Relaxed crystal structures

GaSbO4 (Cmmm), relaxed in r2SCANh:
{"group": "Cmmm", "cell": {"a": 6.36, "b": 6.589, "c": 3.05}, "sites": [["Ga", "2a", 0, 0, 0], ["Sb", "2c", 0.5, 0, 0.5], ["O", "4h", 0.194, 0, 0.5], ["O", "4i", 0, 0.3054, 0]]}

NaGaO2 (R-3m), relaxed in r2SCANh:
{"group": "R-3m", "cell": {"a": 2.967, "c": 15.904}, "sites": [["Na", "3a", 0, 0, 0], ["Ga", "3b", 0, 0, 0.5], ["O", "6c", 0, 0, 0.2326]]}

GaAsO4 (C2221), relaxed in r2SCANh:
{"group": "C222_1", "cell": {"a": 7.065, "b": 7.079, "c": 7.135}, "sites": [["Ga", "4a", 0.1764, 0, 0], ["As", "4b", 0, 0.3279, 0.25], ["O", "8c", 0.0239, 0.2013, 0.0531], ["O", "8c", 0.1904, 0.4649, 0.2838]]}
